Relaxed structures: P63mc CdS(11-20) on I4/mmm Ba4Sb2O(101)

3 cells of CdS(11-20) on 3 of Ba4Sb2O(101), with [1-10-1] along [1-1-1]; the film is strained by +2.9% and −0.4% in the plane and −1.1% along its normal. The learned potential PET-MAD placed the film on the substrate, for up to three pairs of terminations. DFT then relaxed up to 6 Å on each side of the interface, with the rest of the substrate held and the rest of the film rigid, and the same atoms of each slab alone.

The interface (60 Ba, 54 Cd, 15 O, 54 S and 30 Sb atoms), relaxed in r2SCAN+rVV10:
213
Lattice="2.6256 9.4861 0 -15.7538 0 0 0 0 56" pbc="T T F"
Ba -13.133 7.097 6.886
Ba -7.882 7.097 6.886
Ba -2.631 7.097 6.886
O -10.508 7.791 7.127
O -5.257 7.791 7.127
O -0.006 7.791 7.127
Ba -13.134 0.591 8.056
Ba -7.883 0.591 8.056
Ba -2.632 0.591 8.056
Sb -13.125 4.114 8.783
Sb -7.873 4.114 8.783
Sb -2.622 4.114 8.783
Ba -10.502 6.334 9.314
Ba -5.251 6.334 9.314
Ba 0.001 6.334 9.314
Sb -13.134 8.915 10.056
Sb -7.883 8.915 10.056
Sb -2.632 8.915 10.056
Ba -10.501 2.838 11.069
Ba -5.25 2.838 11.069
Ba 0.002 2.838 11.069
Ba -13.128 5.814 11.91
O -10.502 5.814 11.91
Ba -7.877 5.814 11.91
O -5.251 5.814 11.91
Ba -2.626 5.814 11.91
O 0 5.814 11.91
Ba -10.502 8.801 12.77
Ba -5.251 8.801 12.77
Ba 0 8.801 12.77
Sb -13.128 2.677 13.739
Sb -7.877 2.677 13.739
Sb -2.626 2.677 13.739
Ba -10.502 5.087 14.433
Ba -5.251 5.087 14.433
Ba 0 5.087 14.433
Sb -13.128 7.497 15.127
Sb -7.877 7.497 15.127
Sb -2.626 7.497 15.127
Ba -10.502 1.374 16.096
Ba -5.251 1.374 16.096
Ba 0 1.374 16.096
Ba -13.128 4.361 16.956
O -10.502 4.361 16.956
Ba -7.877 4.361 16.956
O -5.251 4.361 16.956
Ba -2.626 4.361 16.956
O 0 4.361 16.956
Ba -10.502 7.347 17.816
Ba -5.251 7.347 17.816
Ba 0 7.347 17.816
Sb -13.128 1.223 18.785
Sb -7.877 1.223 18.785
Sb -2.626 1.223 18.785
Ba -10.502 3.634 19.479
Ba -5.251 3.634 19.479
Ba 0 3.634 19.479
Sb -13.128 6.044 20.173
Sb -7.877 6.044 20.173
Sb -2.626 6.044 20.173
Ba -13.128 9.406 21.142
Ba -7.877 9.406 21.142
Ba -2.626 9.406 21.142
Ba -13.128 2.907 22.002
O -10.502 2.907 22.002
Ba -7.877 2.907 22.002
O -5.251 2.907 22.002
Ba -2.626 2.907 22.002
O 0 2.907 22.002
Ba -10.502 5.894 22.862
Ba -5.251 5.894 22.862
Ba 0 5.894 22.862
Sb -10.502 9.256 23.831
Sb -5.251 9.256 23.831
Sb 0 9.256 23.831
Ba -10.502 2.18 24.525
Ba -5.251 2.18 24.525
Ba 0 2.18 24.525
Sb -13.128 4.59 25.219
Sb -7.877 4.59 25.219
Sb -2.626 4.59 25.219
Ba -2.605 8.067 26.173
Ba -13.116 8.055 26.278
Ba -7.93 8.059 26.355
O -5.237 1.105 26.989
Ba -13.137 1.36 27.04
Ba -7.895 1.391 27.015
Ba -2.61 1.433 27.011
O -10.506 1.188 27.142
O -0.029 1.215 27.07
Ba -5.258 4.791 27.659
Ba -10.476 4.616 27.847
Ba 0.007 4.622 27.759
Sb 0.03 7.905 28.869
Sb -10.575 7.834 29.019
Sb -5.348 7.937 29.002
Ba -5.245 0.801 29.576
Ba -10.531 0.866 29.816
Ba -0.028 0.86 29.764
Sb -7.647 3.433 29.79
Sb -13.212 3.209 29.886
Sb -2.644 3.441 29.932
Ba -2.647 6.788 30.869
Ba -13.301 6.37 30.992
Cd -5.22 3.865 31.234
Ba -7.902 6.45 31.463
Cd -12.552 2.329 32.446
Cd -8.015 2.088 32.509
S -5.566 1.641 32.552
S -10.173 3.332 32.598
Cd -2.273 3.947 32.67
S -0.081 5.628 32.662
S -9.18 9.194 32.694
S 2.162 9.287 32.726
S -4.401 5.592 32.999
Cd 0.102 8.034 33.325
Cd -11.331 8.306 33.319
S -8.369 0.005 34.48
S -12.057 6.217 34.546
S -7.846 5.836 34.614
Cd -4.153 7.527 34.636
S -13.84 2.522 34.67
Cd 1.34 4.982 34.667
Cd -0.312 1.329 34.816
Cd -4.648 1.71 34.848
Cd -10.037 4.563 34.767
Cd -7.978 8.375 34.837
S -1.746 8.624 34.822
S -2.329 2.806 34.873
Cd -6.516 5.058 36.62
Cd -8.284 1.273 36.681
S -10.218 2.987 36.75
Cd -11.807 7.584 36.737
Cd -12.506 1.892 36.759
S -6.056 2.536 36.756
Cd -2.261 4.522 36.751
S 0.071 5.599 36.76
S -4.192 6.146 36.775
Cd -0.281 8.103 36.83
S -9.576 8.849 36.753
S 2.012 9.241 36.778
Cd -0.463 1.32 38.786
Cd -4.687 1.839 38.789
S -13.922 2.486 38.789
S -2.384 2.991 38.788
Cd -10.09 4.482 38.786
Cd -14.315 5.001 38.789
S -7.795 5.648 38.789
S -12.011 6.153 38.788
Cd -3.964 7.644 38.786
Cd -8.188 8.163 38.789
S -1.669 8.81 38.789
S -5.885 9.315 38.788
Cd -8.34 1.32 40.837
Cd -12.564 1.839 40.84
S -6.045 2.486 40.84
S -10.261 2.991 40.839
Cd -2.213 4.482 40.837
Cd -6.438 5.001 40.84
S 0.081 5.648 40.84
S -4.135 6.153 40.839
Cd -11.841 7.644 40.837
Cd -0.311 8.163 40.84
S -9.546 8.81 40.84
S 1.992 9.315 40.839
Cd -0.463 1.32 42.888
Cd -4.687 1.839 42.891
S -13.922 2.486 42.89
S -2.384 2.991 42.889
Cd -10.09 4.482 42.888
Cd -14.315 5.001 42.891
S -7.795 5.648 42.89
S -12.011 6.153 42.889
Cd -3.964 7.644 42.888
Cd -8.188 8.163 42.891
S -1.669 8.81 42.89
S -5.885 9.315 42.889
Cd -8.309 1.356 44.887
Cd -12.51 1.846 44.885
Cd -2.183 4.518 44.887
Cd -6.384 5.008 44.885
Cd -11.81 7.68 44.887
Cd -0.257 8.17 44.885
S -6.011 2.491 44.958
S -10.236 3.023 44.961
S 0.116 5.653 44.958
S -4.109 6.185 44.961
S -9.512 8.815 44.958
S 2.017 9.347 44.961
Cd -0.441 1.377 47.046
S -13.86 2.482 46.959
S -2.37 3.041 46.96
Cd -10.068 4.539 47.046
S -7.733 5.644 46.959
S -11.997 6.203 46.96
Cd -3.942 7.701 47.046
S -1.607 8.806 46.959
S -5.871 9.365 46.96
Cd -4.648 1.828 47.055
Cd -14.275 4.99 47.055
Cd -8.149 8.152 47.055
Cd -12.05 1.657 48.513
Cd -8.229 1.84 48.521
Cd -5.924 4.819 48.513
Cd -2.102 5.002 48.521
Cd 0.203 7.982 48.513
Cd -11.73 8.164 48.521
S -5.931 2.442 49.122
S -10.21 3.15 49.132
S 0.195 5.604 49.122
S -4.084 6.312 49.132
S -9.432 8.766 49.122
S 2.042 9.474 49.132

The strained slab of P63mc CdS(11-20) alone (54 Cd and 54 S atoms), relaxed in r2SCAN+rVV10:
108
Lattice="2.6256 9.4861 0 -15.7538 0 0 0 0 30.24" pbc="T T F"
S -5.97 2.418 6.838
S -10.248 3.128 6.826
S 0.157 5.58 6.838
S -4.122 6.29 6.826
S -9.47 8.742 6.838
S 2.005 9.452 6.826
Cd -12.087 1.635 7.447
Cd -8.268 1.816 7.439
Cd -5.961 4.797 7.447
Cd -2.141 4.979 7.439
Cd 0.166 7.959 7.447
Cd -11.768 8.14 7.439
Cd -0.478 1.354 8.912
Cd -4.687 1.804 8.906
Cd -10.106 4.516 8.912
Cd -14.314 4.966 8.906
Cd -3.979 7.678 8.912
Cd -8.188 8.128 8.906
S -13.897 2.458 9.002
S -2.409 3.016 9
S -7.771 5.62 9.002
S -12.036 6.178 9
S -1.644 8.782 9.002
S -5.909 9.34 9
S -6.048 2.468 11.005
S -10.274 3 10.998
S 0.078 5.63 11.005
S -4.148 6.162 10.998
S -9.549 8.792 11.005
S 1.979 9.324 10.998
Cd -8.347 1.333 11.071
Cd -12.549 1.823 11.076
Cd -2.22 4.495 11.071
Cd -6.423 4.985 11.076
Cd -11.848 7.657 11.071
Cd -0.296 8.147 11.076
Cd -0.499 1.297 13.068
Cd -4.724 1.817 13.071
S -13.958 2.463 13.071
S -2.421 2.969 13.07
Cd -10.127 4.459 13.068
Cd -14.351 4.979 13.071
S -7.832 5.625 13.071
S -12.048 6.131 13.07
Cd -4 7.621 13.068
Cd -8.225 8.141 13.071
S -1.705 8.787 13.071
S -5.921 9.293 13.07
Cd -8.376 1.297 15.119
Cd -12.601 1.817 15.122
S -6.082 2.463 15.122
S -10.297 2.969 15.12
Cd -2.25 4.459 15.119
Cd -6.474 4.979 15.122
S 0.045 5.625 15.122
S -4.171 6.131 15.12
Cd -11.877 7.621 15.119
Cd -0.348 8.141 15.122
S -9.582 8.787 15.122
S 1.955 9.293 15.12
Cd -0.499 1.297 17.17
Cd -4.724 1.817 17.173
S -13.958 2.463 17.172
S -2.421 2.969 17.171
Cd -10.127 4.459 17.17
Cd -14.351 4.979 17.173
S -7.832 5.625 17.172
S -12.048 6.131 17.171
Cd -4 7.621 17.17
Cd -8.225 8.141 17.173
S -1.705 8.787 17.172
S -5.921 9.293 17.171
Cd -8.346 1.334 19.169
Cd -12.547 1.824 19.167
S -6.047 2.469 19.239
S -10.272 3.001 19.243
Cd -2.219 4.496 19.169
Cd -6.42 4.986 19.167
S 0.079 5.631 19.239
S -4.146 6.163 19.243
Cd -11.847 7.658 19.169
Cd -0.294 8.148 19.167
S -9.548 8.793 19.239
S 1.981 9.325 19.243
S -13.896 2.459 21.24
S -2.406 3.018 21.242
S -7.77 5.621 21.24
S -12.034 6.18 21.242
S -1.643 8.783 21.24
S -5.907 9.342 21.242
Cd -0.477 1.355 21.327
Cd -4.685 1.806 21.337
Cd -10.104 4.517 21.327
Cd -14.312 4.968 21.337
Cd -3.978 7.679 21.327
Cd -8.185 8.13 21.337
Cd -12.087 1.635 22.795
Cd -8.265 1.817 22.802
Cd -5.96 4.797 22.795
Cd -2.139 4.979 22.802
Cd 0.166 7.959 22.795
Cd -11.766 8.141 22.802
S -5.968 2.42 23.404
S -10.247 3.128 23.414
S 0.159 5.582 23.404
S -4.12 6.29 23.414
S -9.468 8.744 23.404
S 2.006 9.452 23.414

The interface (60 Ba, 54 Cd, 15 O, 54 S and 30 Sb atoms), relaxed in r2SCAN+rVV10:
213
Lattice="2.6256 9.4861 0 -15.7538 0 0 0 0 56" pbc="T T F"
Ba -13.133 0.869 6.766
Ba -7.882 0.869 6.766
Ba -2.631 0.869 6.766
Sb -13.13 3.951 7.681
Sb -7.879 3.951 7.681
Sb -2.628 3.951 7.681
Ba -10.506 6.231 7.798
Ba -5.255 6.231 7.798
Ba -0.004 6.231 7.798
Sb -13.135 8.864 8.49
Sb -7.884 8.864 8.49
Sb -2.633 8.864 8.49
Ba -10.506 2.645 9.791
Ba -5.254 2.645 9.791
Ba -0.003 2.645 9.791
O -10.506 6.107 10.401
O -5.254 6.107 10.401
O -0.003 6.107 10.401
Ba -13.13 5.836 10.514
Ba -7.879 5.836 10.514
Ba -2.628 5.836 10.514
Ba -10.504 8.694 11.27
Ba -5.253 8.694 11.27
Ba -0.001 8.694 11.27
Sb -13.128 2.677 12.323
Sb -7.877 2.677 12.323
Sb -2.626 2.677 12.323
Ba -10.502 5.087 13.017
Ba -5.251 5.087 13.017
Ba 0 5.087 13.017
Sb -13.128 7.497 13.711
Sb -7.877 7.497 13.711
Sb -2.626 7.497 13.711
Ba -10.502 1.374 14.68
Ba -5.251 1.374 14.68
Ba 0 1.374 14.68
Ba -13.128 4.361 15.54
O -10.502 4.361 15.54
Ba -7.877 4.361 15.54
O -5.251 4.361 15.54
Ba -2.626 4.361 15.54
O 0 4.361 15.54
Ba -10.502 7.347 16.4
Ba -5.251 7.347 16.4
Ba 0 7.347 16.4
Sb -13.128 1.223 17.369
Sb -7.877 1.223 17.369
Sb -2.626 1.223 17.369
Ba -10.502 3.634 18.063
Ba -5.251 3.634 18.063
Ba 0 3.634 18.063
Sb -13.128 6.044 18.758
Sb -7.877 6.044 18.758
Sb -2.626 6.044 18.758
Ba -13.128 9.406 19.726
Ba -7.877 9.406 19.726
Ba -2.626 9.406 19.726
Ba -13.128 2.907 20.586
O -10.502 2.907 20.586
Ba -7.877 2.907 20.586
O -5.251 2.907 20.586
Ba -2.626 2.907 20.586
O 0 2.907 20.586
Ba -10.502 5.894 21.447
Ba -5.251 5.894 21.447
Ba 0 5.894 21.447
Sb -10.502 9.256 22.415
Sb -5.251 9.256 22.415
Sb 0 9.256 22.415
Ba -10.502 2.18 23.109
Ba -5.251 2.18 23.109
Ba 0 2.18 23.109
Sb -13.128 4.59 23.804
Sb -7.877 4.59 23.804
Sb -2.626 4.59 23.804
Ba -13.128 7.953 24.772
Ba -7.877 7.953 24.772
Ba -2.626 7.953 24.772
Ba -13.128 1.454 25.632
O -10.502 1.454 25.632
Ba -7.877 1.454 25.632
O -5.251 1.454 25.632
Ba -2.626 1.454 25.632
O 0 1.454 25.632
Ba -5.166 4.504 26.32
Ba -10.466 4.479 26.353
Ba -0.118 4.48 26.429
Sb -5.15 7.834 27.336
Sb -10.589 7.757 27.376
Sb -0.001 7.916 27.452
Ba -10.542 0.464 28.159
Ba 0.122 0.696 28.316
Ba -5.512 1.012 28.363
Sb -2.714 3.458 28.568
Sb -8.235 3.157 28.831
Sb -13.191 3.038 29.154
Ba -2.48 6.846 29.68
Ba -13.594 6.503 29.805
Ba -6.969 6.371 29.883
Cd -10.643 3.823 30.024
O -7.794 8.596 30.365
Ba -2.603 0.691 30.544
O -12.96 8.747 30.502
O -2.308 9.326 30.49
Ba -10.295 8.591 30.926
Ba -8.992 0.724 31.564
Cd -13.954 2.744 31.955
S -10.599 5.512 32.006
S -0.037 7.427 32.266
S -6.492 4.021 32.405
S -4.576 7.63 32.42
S -0.563 1.826 32.534
Cd -2.314 8.813 32.591
Cd 2.241 8.796 32.636
S -11.898 1.432 32.678
Cd -4.473 5.22 33.112
Cd -8.398 5.426 33.121
S -14.044 4.271 34.219
Cd -11.815 5.433 34.303
Cd -0.156 5.987 34.32
S -4.348 1.051 34.363
Cd -2.02 2.269 34.482
S -2.496 4.781 34.505
S -8.006 7.462 34.535
S -12.018 8.006 34.48
Cd -9.812 9.381 34.531
S -8.585 1.445 34.561
Cd -6.369 2.586 34.585
Cd -5.646 8.427 34.68
Cd -14.222 2.921 36.374
S -10.425 4.774 36.392
S -0.701 1.635 36.548
Cd -9.989 2.254 36.486
S -6.171 4.286 36.488
S 0.021 7.408 36.458
Cd 2.296 8.602 36.502
Cd -1.864 9.114 36.493
S -12.31 1.238 36.644
Cd -3.866 5.384 36.573
Cd -8.162 5.919 36.573
S -4.135 7.899 36.593
S -4.385 1.116 38.553
S -8.601 1.621 38.554
Cd -2.082 2.268 38.555
Cd -6.306 2.787 38.552
S -14.012 4.278 38.553
S -2.475 4.783 38.554
Cd -11.709 5.43 38.555
Cd -0.18 5.949 38.552
S -7.886 7.44 38.553
S -12.102 7.945 38.554
Cd -5.583 8.592 38.555
Cd -9.807 9.111 38.552
S -12.262 1.116 40.604
S -0.724 1.621 40.605
Cd -9.959 2.268 40.605
Cd -14.183 2.787 40.602
S -6.136 4.278 40.604
S -10.352 4.783 40.605
Cd -3.832 5.43 40.605
Cd -8.057 5.949 40.602
S -0.009 7.44 40.604
S -4.225 7.945 40.605
Cd 2.294 8.592 40.605
Cd -1.93 9.111 40.602
S -4.385 1.116 42.654
S -8.601 1.621 42.656
Cd -2.082 2.268 42.656
Cd -6.306 2.787 42.653
S -14.012 4.278 42.654
S -2.475 4.783 42.656
Cd -11.709 5.43 42.656
Cd -0.18 5.949 42.653
S -7.886 7.44 42.654
S -12.102 7.945 42.656
Cd -5.583 8.592 42.656
Cd -9.807 9.111 42.653
S -12.287 1.083 44.726
S -0.758 1.615 44.723
Cd -10.013 2.26 44.65
Cd -14.214 2.75 44.652
S -6.161 4.245 44.726
S -10.386 4.777 44.723
Cd -3.886 5.422 44.65
Cd -8.087 5.912 44.652
S -0.034 7.407 44.726
S -4.259 7.939 44.723
Cd 2.24 8.585 44.65
Cd -1.961 9.074 44.652
S -4.399 1.066 46.725
S -8.663 1.625 46.724
S -14.027 4.228 46.725
S -2.537 4.787 46.724
S -7.9 7.39 46.725
S -12.164 7.949 46.724
Cd -2.121 2.279 46.82
Cd -6.328 2.73 46.811
Cd -11.748 5.441 46.82
Cd -0.202 5.892 46.811
Cd -5.622 8.603 46.82
Cd -9.829 9.054 46.811
Cd -14.294 2.267 48.286
Cd -10.473 2.449 48.278
Cd -8.168 5.429 48.286
Cd -4.346 5.611 48.278
Cd -2.041 8.591 48.286
Cd 1.78 8.773 48.278
S -12.313 0.957 48.898
S -0.838 1.665 48.887
S -6.186 4.119 48.898
S -10.465 4.827 48.887
S -0.06 7.281 48.898
S -4.339 7.989 48.887
